Relaxed point defects in Cd4TeS3 (R3m)

Each is one defect in a periodic cell, named by the atoms that it adds and removes. Nearby atoms may have rearranged, and its site needn't be the most stable one. Unless it was free, the lattice is the bulk crystal's, which may come from another functional.

Cd in place of one S atom (Cd29S20Te7, charge +2), relaxed in r2SCAN+rVV10:
56
Lattice="-10.6219 -3.6795 0 -8.4975 7.3591 0 -2.1244 -1.2265 -13.9223" pbc="T T T"
Cd -14.871 -1.304 -13.855
Cd -10.704 -1.209 -13.864
Cd -6.377 -1.147 -13.88
Cd -17.049 2.421 -13.901
Cd -12.681 2.418 -13.884
Cd -8.509 2.467 -13.875
Cd -12.684 -4.848 -13.84
S -14.867 -1.212 -11.369
S -10.622 -1.24 -11.377
S -6.362 -1.241 -11.377
S -17.009 2.448 -11.4
S -8.487 2.438 -11.38
S -12.743 2.46 -11.38
S -10.64 6.12 -11.349
Cd -12.734 0.011 -10.652
Cd -8.492 -0.013 -10.661
Cd -14.895 3.659 -10.665
Cd -10.628 -3.687 -10.644
Cd -17.002 0.009 -10.649
Cd -4.26 0.03 -10.644
Cd -10.596 3.654 -10.647
S -10.607 -3.676 -8.109
S -12.747 -0.012 -8.117
S -8.508 0.008 -8.122
S -4.257 0.013 -8.077
S -14.882 3.665 -8.091
S -10.605 3.675 -8.076
S -6.374 3.682 -8.115
Cd -12.747 4.907 -7.761
Cd -12.717 -2.454 -7.401
Cd -8.503 -2.421 -7.394
Cd -14.862 1.194 -7.395
Cd -10.639 1.204 -7.39
Cd -6.41 1.244 -7.394
Cd -8.47 4.933 -7.383
S -12.778 -2.408 -4.851
S -8.548 -2.485 -4.844
S -14.878 1.18 -4.847
S -10.589 1.209 -4.84
S -6.397 1.264 -4.847
S -8.426 4.897 -4.837
Cd -10.644 -1.231 -4.065
Cd -6.683 -1.061 -3.997
Cd -12.743 2.14 -3.996
Cd -16.935 2.449 -4.025
Cd -4.285 2.429 -4.021
Cd -8.514 2.479 -4.026
Cd -10.275 6.327 -3.976
Cd -12.736 4.923 -3.173
Te -10.639 -1.231 -1.251
Te -6.387 -1.216 -1.19
Te -17.03 2.444 -1.231
Te -12.741 2.431 -1.183
Te -8.469 2.425 -1.232
Te -4.264 2.491 -1.23
Te -10.612 6.143 -1.178

Cd in place of one S atom (Cd29S20Te7, charge -2), loosely relaxed in r2SCAN+rVV10:
56
Lattice="-10.6219 -3.6795 0 -8.4975 7.3591 0 -2.1244 -1.2265 -13.9223" pbc="T T T"
Cd -8.531 2.661 -13.919
Cd -12.765 -4.267 -12.989
S -6.616 -1.314 -11.497
S -15.008 -1.048 -11.486
S -10.659 -1.174 -11.431
Cd -4.449 0.045 -11.434
S -12.681 2.35 -11.405
S -8.458 2.412 -11.391
S -16.818 2.516 -11.443
Cd -10.62 -3.786 -11.056
Cd -12.814 -0.081 -10.655
Cd -8.58 -0.008 -10.624
Cd -17.081 0.138 -10.626
Cd -14.709 3.69 -10.634
Cd -10.567 3.397 -10.362
Cd -10.873 6.009 -10.278
S -4.183 -0.07 -8.348
S -10.6 -3.722 -8.243
S -12.765 -0.107 -8.085
S -8.429 -0.116 -8.078
S -14.79 3.623 -8.081
S -6.373 3.651 -8.081
S -10.555 3.389 -7.762
Cd -12.742 -2.586 -7.365
Cd -8.485 -2.59 -7.368
Cd -6.27 1.157 -7.435
Cd -12.633 4.888 -7.409
Cd -14.862 1.177 -7.314
Cd -8.515 4.915 -7.342
Cd -10.592 0.934 -7.204
S -6.343 1.205 -4.869
S -12.756 -2.544 -4.81
S -8.48 -2.548 -4.81
S -14.886 1.213 -4.755
S -12.713 4.917 -4.834
S -8.472 4.919 -4.768
S -10.603 1.11 -4.682
Cd -6.376 -1.252 -4.088
Cd -8.475 2.444 -4.076
Cd -12.725 2.45 -4.1
Cd -10.613 -1.36 -4.005
Cd -4.224 2.418 -4.013
Cd -16.993 2.41 -3.789
Cd -10.613 6.068 -3.834
Te -6.399 -1.188 -1.289
Te -8.476 2.539 -1.26
Te -12.7 2.651 -1.296
Te -10.646 -1.195 -1.228
Te -4.29 2.57 -1.2
Te -10.386 6.394 -1.056
Te -17.281 2.733 -0.996
Cd -4.25 0.005 -0.104
Cd -12.722 0.193 -0.094
Cd -8.517 0.087 -0.034
Cd -14.911 3.682 -0.032
Cd -10.57 3.878 0

Cd in place of one S atom (Cd29S20Te7, charge -4), relaxed in r2SCAN+rVV10:
56
Lattice="-10.6219 -3.6795 0 -8.4975 7.3591 0 -2.1244 -1.2265 -13.9223" pbc="T T T"
Cd -2.191 -1.199 -12.725
S -15.064 -1.066 -11.51
S -10.621 -1.106 -11.495
S -12.814 2.227 -11.504
S -8.339 2.259 -11.504
S -16.934 2.566 -11.465
S -6.448 -1.314 -11.436
Cd -10.578 3.629 -11.422
Cd -4.183 0.053 -11.143
Cd -10.742 -3.642 -10.906
Cd -12.844 -0.167 -10.694
Cd -17.146 0.165 -10.692
Cd -14.759 3.634 -10.693
Cd -8.485 -0.095 -10.617
Cd -10.663 5.909 -9.922
S -4.326 0.109 -8.223
S -10.43 -3.535 -8.094
S -12.766 -0.062 -8.137
S -8.476 0.008 -8.073
S -17.041 0.092 -8.135
S -10.589 3.592 -8.136
S -14.778 3.681 -8.125
Cd -12.647 4.994 -7.5
Cd -12.712 -2.549 -7.442
Cd -14.863 1.228 -7.415
Cd -10.646 1.197 -7.37
Cd -6.375 1.316 -7.388
Cd -8.57 5.033 -7.424
Cd -8.354 -2.417 -7.245
S -12.7 -2.469 -4.863
S -14.876 1.219 -4.858
S -12.763 4.941 -4.924
S -10.617 1.188 -4.807
S -6.393 1.278 -4.819
S -8.488 4.965 -4.846
S -8.466 -2.446 -4.706
Cd -12.739 2.486 -4.173
Cd -4.195 2.433 -4.107
Cd -8.533 2.526 -4.078
Cd -6.35 -1.178 -4.042
Cd -10.662 6.124 -3.979
Cd -10.62 -1.213 -3.853
Cd -16.963 2.437 -3.878
Te -12.774 2.467 -1.352
Te -4.212 2.432 -1.294
Te -8.507 2.452 -1.264
Te -6.325 -1.244 -1.237
Te -10.394 6.257 -1.217
Te -10.625 -1.562 -1.081
Te -17.281 2.589 -1.105
Cd -12.641 0.013 -0.093
Cd -8.559 -0.048 -0.093
Cd -6.32 3.739 -0.095
Cd -10.675 3.773 -0.087
Cd -4.139 -0.053 -0.019
Cd -14.958 3.591 -0.049

Cd in place of one S atom (Cd29S20Te7, charge +1, atomic moments summing to 0.5 μB), relaxed in r2SCAN+rVV10:
56
Lattice="-10.6219 -3.6795 0 -8.4975 7.3591 0 -2.1244 -1.2265 -13.9223" pbc="T T T"
Cd -6.265 -1.175 -13.898
Cd -2.191 -1.185 -13.888
Cd -17.011 2.547 -13.877
Cd -8.499 2.485 -13.871
Cd -10.616 -1.17 -13.833
S -14.853 -1.215 -11.411
S -6.341 -1.214 -11.382
S -16.941 2.483 -11.359
S -12.751 2.497 -11.416
S -8.513 2.476 -11.358
S -10.637 6.136 -11.377
S -10.614 -1.217 -11.339
Cd -10.615 -3.688 -10.662
Cd -16.981 0.011 -10.677
Cd -12.746 0.046 -10.672
Cd -8.473 0.017 -10.651
Cd -4.24 0.028 -10.589
Cd -14.836 3.723 -10.552
Cd -10.636 3.697 -10.587
S -10.623 -3.693 -8.121
S -12.74 0.022 -8.129
S -8.487 -0.005 -8.106
S -6.332 3.657 -8.141
S -4.24 -0.003 -8.027
S -14.791 3.726 -7.976
S -10.608 3.689 -8.029
Cd -8.507 -2.452 -7.383
Cd -12.719 -2.417 -7.377
Cd -14.862 1.233 -7.385
Cd -10.613 1.211 -7.385
Cd -8.429 4.901 -7.387
Cd -6.384 1.237 -7.336
Cd -12.66 4.955 -7.202
S -8.309 4.835 -4.853
S -8.715 -2.55 -4.845
S -12.804 -2.423 -4.837
S -14.972 1.053 -4.832
S -6.463 1.134 -4.795
S -10.592 1.184 -4.825
Cd -10.416 6.119 -4.353
Cd -12.837 4.757 -4.068
Cd -10.72 -1.254 -3.985
Cd -6.786 -1.244 -3.962
Cd -4.362 2.285 -3.974
Cd -8.513 2.464 -3.978
Cd -12.816 1.761 -3.891
Cd -16.928 2.446 -3.926
Te -10.612 6.221 -1.433
Te -12.718 2.607 -1.262
Te -10.595 -1.177 -1.194
Te -6.343 -1.127 -1.179
Te -8.5 2.485 -1.187
Te -4.226 2.523 -1.188
Te -17.005 2.505 -1.143
Cd -12.708 0.106 -0.006
Cd -10.548 3.876 -0.01

Cd in place of one S atom (Cd29S20Te7, charge -1, atomic moments summing to 0.5 μB), loosely relaxed in r2SCAN+rVV10:
56
Lattice="-10.6219 -3.6795 0 -8.4975 7.3591 0 -2.1244 -1.2265 -13.9223" pbc="T T T"
Cd -8.533 2.582 -13.898
Cd -13.044 -4.383 -13.184
S -6.545 -1.309 -11.483
S -15.018 -0.979 -11.497
S -10.698 -1.212 -11.419
Cd -4.471 0.168 -11.439
S -8.431 2.33 -11.373
S -12.639 2.355 -11.416
S -16.835 2.532 -11.423
Cd -10.534 -3.725 -10.828
Cd -12.828 -0.058 -10.617
Cd -8.585 -0.086 -10.603
Cd -17.125 0.152 -10.607
Cd -14.668 3.675 -10.636
Cd -10.501 3.409 -10.376
Cd -10.83 6.06 -10.404
S -4.104 -0.113 -8.468
S -10.558 -3.723 -8.134
S -12.77 -0.087 -8.059
S -8.417 -0.137 -8.066
S -14.771 3.626 -8.088
S -6.356 3.634 -8.077
S -10.53 3.427 -7.783
Cd -6.224 1.12 -7.514
Cd -12.73 -2.57 -7.369
Cd -12.62 4.883 -7.412
Cd -8.434 -2.593 -7.295
Cd -14.875 1.197 -7.285
Cd -8.476 4.9 -7.289
Cd -10.582 0.95 -7.223
S -6.317 1.196 -4.941
S -12.727 4.929 -4.855
S -12.773 -2.524 -4.829
S -8.479 -2.54 -4.749
S -10.611 1.116 -4.705
S -14.932 1.245 -4.727
S -8.453 4.917 -4.726
Cd -6.371 -1.224 -4.079
Cd -8.454 2.419 -4.125
Cd -12.74 2.455 -4.148
Cd -10.631 -1.353 -4.006
Cd -4.24 2.439 -4.029
Cd -10.621 6.072 -3.908
Cd -17.022 2.446 -3.691
Te -6.426 -1.196 -1.287
Te -8.469 2.522 -1.298
Te -12.729 2.67 -1.337
Te -10.658 -1.176 -1.214
Te -4.276 2.559 -1.215
Te -10.456 6.322 -1.114
Te -17.315 2.722 -0.848
Cd -4.283 0.012 -0.101
Cd -12.743 0.234 -0.106
Cd -8.518 0.094 -0.024
Cd -14.898 3.698 -0.024
Cd -10.57 3.806 -0.018

Cd in place of one Te atom (Cd29S21Te6, charge +2), loosely relaxed in r2SCAN+rVV10:
56
Lattice="-10.6219 -3.6795 0 -8.4975 7.3591 0 -2.1244 -1.2265 -13.9223" pbc="T T T"
Cd -14.828 -1.042 -13.917
Cd -6.836 -1.296 -13.667
Cd -20.692 2.333 -13.73
S -12.744 2.566 -11.589
S -14.864 -1.177 -11.422
S -10.664 -1.211 -11.421
S -8.489 2.417 -11.439
S -17.006 2.469 -11.431
S -6.38 -1.23 -11.274
S -10.596 6.12 -11.336
Cd -17.018 0.017 -10.665
Cd -12.754 0.133 -10.719
Cd -4.227 0.066 -10.659
Cd -10.588 -3.642 -10.589
Cd -8.559 0.013 -10.573
Cd -14.853 3.619 -10.612
Cd -10.627 3.623 -10.631
S -12.744 0.056 -8.166
S -10.627 -3.667 -8.06
S -8.513 0.007 -8.055
S -4.241 0.018 -8.113
S -14.879 3.672 -8.084
S -10.617 3.694 -8.095
S -6.358 3.687 -8.125
Cd -12.751 -2.377 -7.421
Cd -6.376 1.245 -7.381
Cd -12.765 4.915 -7.398
Cd -8.467 4.898 -7.384
Cd -8.492 -2.445 -7.35
Cd -14.865 1.225 -7.343
Cd -10.635 1.251 -7.339
S -12.746 -2.427 -4.817
S -8.458 -2.442 -4.792
S -14.857 1.229 -4.786
S -10.633 1.227 -4.79
S -6.398 1.271 -4.817
S -12.762 4.909 -4.806
S -8.466 4.898 -4.798
Cd -10.61 6.13 -4.566
Cd -10.572 -1.214 -4.115
Cd -6.351 -1.153 -4.093
Cd -16.974 2.491 -4.074
Cd -4.288 2.47 -4.093
Cd -12.75 2.447 -4.009
Cd -8.52 2.443 -3.996
Te -10.774 -1.481 -1.252
Te -6.579 -1.256 -1.257
Te -16.833 2.109 -1.259
Te -4.061 2.244 -1.227
Te -8.729 2.549 -1.181
Te -12.531 2.665 -1.205
Cd -2.097 -0.186 -1.129
Cd -10.583 4.493 -0.181
Cd -8.722 0.046 0.001
Cd -6.377 3.285 -0.006
Cd -14.826 3.602 -0.025

Cd in place of one Te atom (Cd29S21Te6, charge +4), relaxed in r2SCAN+rVV10:
56
Lattice="-10.6219 -3.6795 0 -8.4975 7.3591 0 -2.1244 -1.2265 -13.9223" pbc="T T T"
Cd -14.857 -1.019 -13.902
Cd -17.124 2.335 -13.866
Cd -10.337 -1.187 -13.772
Cd -12.357 -4.718 -13.701
Cd -6.714 -1.05 -13.708
Cd -12.738 2.114 -13.705
Cd -8.759 2.446 -13.7
S -14.844 -1.223 -11.424
S -17.041 2.415 -11.389
S -10.633 -1.272 -11.327
S -6.349 -1.244 -11.316
S -8.48 2.388 -11.278
S -12.731 2.464 -11.301
S -10.641 6.112 -11.313
Cd -16.959 -0.019 -10.624
Cd -12.752 -0.011 -10.566
Cd -4.248 0.047 -10.595
Cd -14.929 3.632 -10.648
Cd -10.613 -3.718 -10.526
Cd -8.513 -0.065 -10.514
Cd -10.583 3.659 -10.55
S -4.24 -0.034 -8.057
S -14.903 3.639 -8.127
S -6.335 3.632 -8.104
S -10.619 -3.726 -7.997
S -12.743 -0.015 -8.035
S -8.5 -0.035 -8.015
S -10.624 3.683 -8.035
Cd -12.743 -2.461 -7.53
Cd -8.48 -2.481 -7.356
Cd -14.881 1.22 -7.376
Cd -10.611 1.231 -7.387
Cd -6.372 1.202 -7.392
Cd -8.438 4.827 -7.399
Cd -12.808 4.85 -7.422
S -8.422 -2.485 -4.801
S -10.637 1.226 -4.829
S -6.412 1.21 -4.833
S -14.861 1.254 -4.818
S -12.798 4.873 -4.841
S -8.445 4.867 -4.815
S -12.745 -2.491 -4.716
Cd -10.623 5.997 -4.723
Cd -10.454 -1.181 -4.23
Cd -4.4 2.529 -4.218
Cd -6.355 -1.186 -4.084
Cd -12.732 2.432 -4.108
Cd -8.523 2.426 -4.139
Cd -16.977 2.461 -4.11
Cd -2.12 1.126 -2.178
Te -17.116 2.305 -1.266
Te -8.545 2.39 -1.272
Te -12.754 2.638 -1.282
Te -6.273 -1.339 -1.246
Te -10.538 -1.166 -1.246
Te -4.321 2.536 -1.236

Cd in place of one Te atom (Cd29S21Te6, charge -2), loosely relaxed in r2SCAN+rVV10:
56
Lattice="-10.6219 -3.6795 0 -8.4975 7.3591 0 -2.1244 -1.2265 -13.9223" pbc="T T T"
Cd -6.298 -1.971 -13.7
Cd -12.713 3.482 -13.723
Cd -10.611 5.444 -13.727
S -14.857 -1.233 -11.547
S -10.628 -1.179 -11.466
S -16.957 2.47 -11.496
S -8.488 2.467 -11.51
S -12.733 2.475 -11.326
S -6.434 -1.174 -11.244
S -10.527 6.178 -11.248
Cd -16.968 0.001 -10.77
Cd -10.518 -3.61 -10.68
Cd -12.778 0.01 -10.727
Cd -4.234 0.021 -10.702
Cd -8.552 0.082 -10.611
Cd -14.868 3.69 -10.622
Cd -10.589 3.681 -10.633
S -12.748 0.051 -8.179
S -6.339 3.671 -8.205
S -10.582 -3.658 -8.129
S -8.53 0.034 -8.054
S -4.262 0.021 -8.133
S -14.914 3.652 -8.079
S -10.606 3.676 -8.083
Cd -12.735 -2.406 -7.47
Cd -12.771 4.91 -7.415
Cd -8.453 4.91 -7.408
Cd -8.497 -2.421 -7.3
Cd -14.868 1.203 -7.302
Cd -10.657 1.242 -7.265
Cd -6.378 1.254 -7.325
S -12.745 -2.372 -4.971
S -12.821 4.848 -4.89
S -8.484 4.869 -4.89
S -8.523 -2.466 -4.769
S -14.869 1.179 -4.76
S -6.396 1.248 -4.776
S -10.64 1.211 -4.73
Cd -10.678 6.121 -4.127
Cd -6.373 -1.235 -4.021
Cd -17.03 2.426 -4.025
Cd -4.214 2.399 -3.952
Cd -10.667 -1.251 -3.942
Cd -12.785 2.454 -3.897
Cd -8.515 2.474 -3.927
Cd -2.062 -0.548 -1.617
Te -6.578 -1.06 -1.228
Te -16.785 2.204 -1.237
Te -10.65 -1.644 -1.129
Te -4.076 1.998 -1.132
Te -12.492 2.645 -1.114
Te -8.819 2.719 -1.119
Cd -12.717 0.052 -0.233
Cd -6.305 3.308 -0.155
Cd -8.801 0.148 -0.093
Cd -14.819 3.759 -0.149

Cd in place of one Te atom (Cd29S21Te6, charge +1, atomic moments summing to 0.5 μB), loosely relaxed in r2SCAN+rVV10:
56
Lattice="-10.6219 -3.6795 0 -8.4975 7.3591 0 -2.1244 -1.2265 -13.9223" pbc="T T T"
Cd -6.252 -1.634 -13.739
Cd -20.832 2.378 -13.711
S -12.771 2.545 -11.551
S -8.5 2.42 -11.45
S -17.006 2.464 -11.455
S -14.872 -1.197 -11.442
S -10.674 -1.207 -11.432
S -6.397 -1.242 -11.283
S -10.61 6.124 -11.297
Cd -17.015 0.012 -10.685
Cd -4.268 0.049 -10.65
Cd -12.774 0.114 -10.725
Cd -10.577 -3.64 -10.613
Cd -8.552 0.004 -10.615
Cd -14.872 3.632 -10.578
Cd -10.641 3.611 -10.642
S -12.747 0.062 -8.174
S -10.614 -3.659 -8.084
S -8.512 0.006 -8.076
S -4.258 0.021 -8.109
S -14.88 3.664 -8.051
S -10.622 3.687 -8.108
S -6.36 3.679 -8.139
Cd -12.754 -2.385 -7.451
Cd -12.752 4.923 -7.376
Cd -8.478 4.905 -7.402
Cd -8.49 -2.437 -7.324
Cd -14.87 1.21 -7.317
Cd -10.632 1.246 -7.331
Cd -6.387 1.246 -7.341
S -12.754 -2.398 -4.895
S -8.469 -2.44 -4.767
S -14.865 1.223 -4.762
S -10.628 1.245 -4.781
S -6.391 1.253 -4.78
S -12.745 4.917 -4.811
S -8.461 4.88 -4.848
Cd -10.583 6.134 -4.261
Cd -10.612 -1.212 -4.13
Cd -17.001 2.473 -4.066
Cd -6.343 -1.19 -4.023
Cd -12.755 2.469 -3.999
Cd -8.503 2.459 -3.966
Cd -4.26 2.456 -4.032
Cd -1.931 -0.263 -1.613
Te -10.737 -1.412 -1.248
Te -6.45 -1.111 -1.179
Te -16.943 2.143 -1.233
Te -4.096 2.175 -1.176
Te -12.605 2.657 -1.18
Te -8.826 2.658 -1.156
Cd -14.928 3.683 -0.075
Cd -10.745 4.579 -0.124
Cd -8.668 0.13 -0.021
Cd -12.769 0.154 -0.032
Cd -6.393 3.267 -0.031

Cd in place of one Te atom (Cd29S21Te6, charge -1, atomic moments summing to 0.5 μB), loosely relaxed in r2SCAN+rVV10:
56
Lattice="-10.6219 -3.6795 0 -8.4975 7.3591 0 -2.1244 -1.2265 -13.9223" pbc="T T T"
Cd -12.77 3.438 -13.857
Cd -6.216 -1.816 -13.661
Cd -10.639 5.585 -13.735
S -14.86 -1.237 -11.52
S -16.972 2.447 -11.487
S -8.494 2.429 -11.48
S -10.648 -1.207 -11.444
S -12.749 2.485 -11.417
S -10.566 6.127 -11.261
S -6.43 -1.214 -11.211
Cd -10.546 -3.65 -10.675
Cd -16.98 -0.013 -10.744
Cd -12.781 0.04 -10.728
Cd -4.245 0.019 -10.683
Cd -8.567 0.037 -10.594
Cd -14.872 3.642 -10.594
Cd -10.614 3.628 -10.618
S -12.75 0.067 -8.184
S -6.335 3.658 -8.188
S -10.593 -3.668 -8.131
S -4.26 0.018 -8.128
S -14.912 3.647 -8.061
S -10.612 3.669 -8.081
S -8.527 0.016 -8.045
Cd -12.738 -2.39 -7.491
Cd -12.771 4.91 -7.412
Cd -8.451 4.898 -7.425
Cd -8.506 -2.437 -7.293
Cd -14.871 1.2 -7.291
Cd -10.651 1.235 -7.269
Cd -6.379 1.241 -7.322
S -12.743 -2.367 -4.989
S -12.797 4.865 -4.883
S -8.459 4.853 -4.902
S -8.506 -2.463 -4.751
S -6.392 1.238 -4.767
S -14.87 1.194 -4.744
S -10.636 1.217 -4.731
Cd -10.624 6.113 -4.189
Cd -10.665 -1.251 -3.986
Cd -6.354 -1.232 -4.009
Cd -17.029 2.433 -4.018
Cd -4.216 2.405 -3.993
Cd -12.771 2.469 -3.935
Cd -8.509 2.467 -3.936
Cd -2.066 -0.453 -1.701
Te -6.468 -1.071 -1.186
Te -16.879 2.187 -1.203
Te -10.646 -1.575 -1.146
Te -4.058 2.069 -1.148
Te -12.531 2.664 -1.133
Te -8.807 2.684 -1.118
Cd -12.694 0.09 -0.17
Cd -8.714 0.116 -0.06
Cd -6.32 3.283 -0.105
Cd -14.878 3.721 -0.13

One interstitial Cd atom (Cd65S48Te16, charge +2), relaxed in r2SCAN+rVV10:
129
Lattice="-16.9951 0 0 -8.4975 -14.7182 0 -8.4975 4.9061 13.9223" pbc="T T T"
Cd -12.79 -14.634 0.011
Cd -19.116 -11.047 0.001
Cd -14.868 -11.003 0.029
Cd -10.647 -11.028 0.027
Cd -6.412 -11.018 0.001
Cd -16.993 -7.357 0.028
Cd -12.754 -7.363 0.01
Cd -8.549 -7.351 0.031
Cd -19.082 -3.703 0.003
Cd -14.881 -3.723 0.032
Cd -10.65 -3.699 0.031
Cd -6.457 -3.726 0.004
Cd -12.79 -0.023 0.001
Cd -25.248 -14.581 0.171
Cd -17.259 -14.568 0.176
Cd -21.266 -7.662 0.169
S -23.386 -11.052 2.525
S -19.143 -11.05 2.526
S -14.883 -11.036 2.534
S -10.642 -11.046 2.532
S -17.006 -7.366 2.534
S -12.762 -7.37 2.523
S -8.523 -7.369 2.534
S -19.146 -3.683 2.503
S -14.886 -3.697 2.536
S -10.642 -3.696 2.536
S -6.388 -3.687 2.503
S -12.764 -0.008 2.526
S -4.269 -0.014 2.509
S -21.261 -7.378 2.62
S -17.004 -0.007 2.621
S -8.516 -0.004 2.626
Cd -23.354 -13.484 3.331
Cd -19.166 -13.483 3.329
Cd -14.863 -13.472 3.294
Cd -10.66 -13.484 3.285
Cd -21.267 -9.855 3.331
Cd -17.017 -9.819 3.28
Cd -12.76 -9.808 3.289
Cd -8.517 -9.822 3.279
Cd -19.11 -6.127 3.288
Cd -14.876 -6.148 3.291
Cd -10.649 -6.148 3.291
Cd -6.419 -6.132 3.286
Cd -17.01 -2.491 3.287
Cd -12.764 -2.461 3.281
Cd -8.521 -2.488 3.288
Cd -4.272 -2.46 3.279
S -25.507 -9.813 5.817
S -17 -9.811 5.817
S -12.755 -9.818 5.824
S -23.382 -6.119 5.818
S -19.125 -6.118 5.821
S -14.881 -6.138 5.826
S -10.631 -6.137 5.826
S -21.255 -2.454 5.805
S -17.016 -2.469 5.82
S -12.757 -2.465 5.818
S -8.495 -2.466 5.821
S -19.142 1.217 5.819
S -6.367 1.223 5.826
S -21.253 -9.821 5.871
S -14.873 1.226 5.871
S -10.636 1.225 5.87
Cd -25.527 -12.262 6.542
Cd -16.98 -12.258 6.546
Cd -23.395 -8.564 6.541
Cd -19.111 -8.564 6.545
Cd -14.889 -1.254 6.542
Cd -10.624 -1.254 6.542
Cd -21.251 -12.266 6.554
Cd -12.75 -12.258 6.592
Cd -14.871 -8.584 6.571
Cd -10.639 -8.584 6.571
Cd -21.254 -4.898 6.565
Cd -16.996 -4.912 6.59
Cd -12.755 -4.919 6.571
Cd -8.515 -4.911 6.588
Cd -19.135 -1.232 6.565
Cd -6.377 -1.228 6.567
S -27.631 -8.584 9.116
S -14.87 -8.584 9.115
S -23.383 -8.53 9.091
S -19.115 -8.531 9.094
S -25.498 -4.905 9.128
S -21.247 -4.888 9.102
S -17.001 -4.906 9.13
S -12.754 -4.916 9.115
S -14.915 -1.261 9.093
S -10.588 -1.26 9.092
S -23.361 -1.234 9.104
S -19.136 -1.235 9.103
S -17.044 2.435 9.092
S -8.457 2.438 9.095
S -21.247 2.45 9.132
S -12.749 2.455 9.202
Cd -23.519 -10.945 9.784
Cd -18.971 -10.943 9.803
Cd -12.752 -0.171 9.786
Cd -27.64 -11.019 9.882
Cd -14.85 -11.018 9.878
Cd -12.753 -7.358 9.904
Cd -25.531 -7.346 9.879
Cd -21.248 -7.32 9.859
Cd -16.969 -7.345 9.881
Cd -23.37 -3.677 9.883
Cd -19.124 -3.674 9.886
Cd -14.87 -3.708 9.88
Cd -10.635 -3.708 9.877
Cd -21.248 -0.003 9.886
Cd -17.026 -0.014 9.86
Cd -8.474 -0.012 9.862
Cd -12.766 2.438 11.809
Te -29.762 -7.366 12.716
Te -25.47 -7.355 12.693
Te -17.034 -7.358 12.696
Te -21.261 -7.325 12.665
Te -27.616 -3.673 12.695
Te -23.38 -3.67 12.688
Te -19.138 -3.691 12.688
Te -14.917 -3.648 12.692
Te -12.766 -0.2 12.718
Te -25.501 -0.015 12.669
Te -21.255 -0.009 12.691
Te -17.042 -0.018 12.664
Te -23.397 3.622 12.69
Te -19.137 3.657 12.7
Te -15.047 3.76 12.712
Te -10.5 3.788 12.727
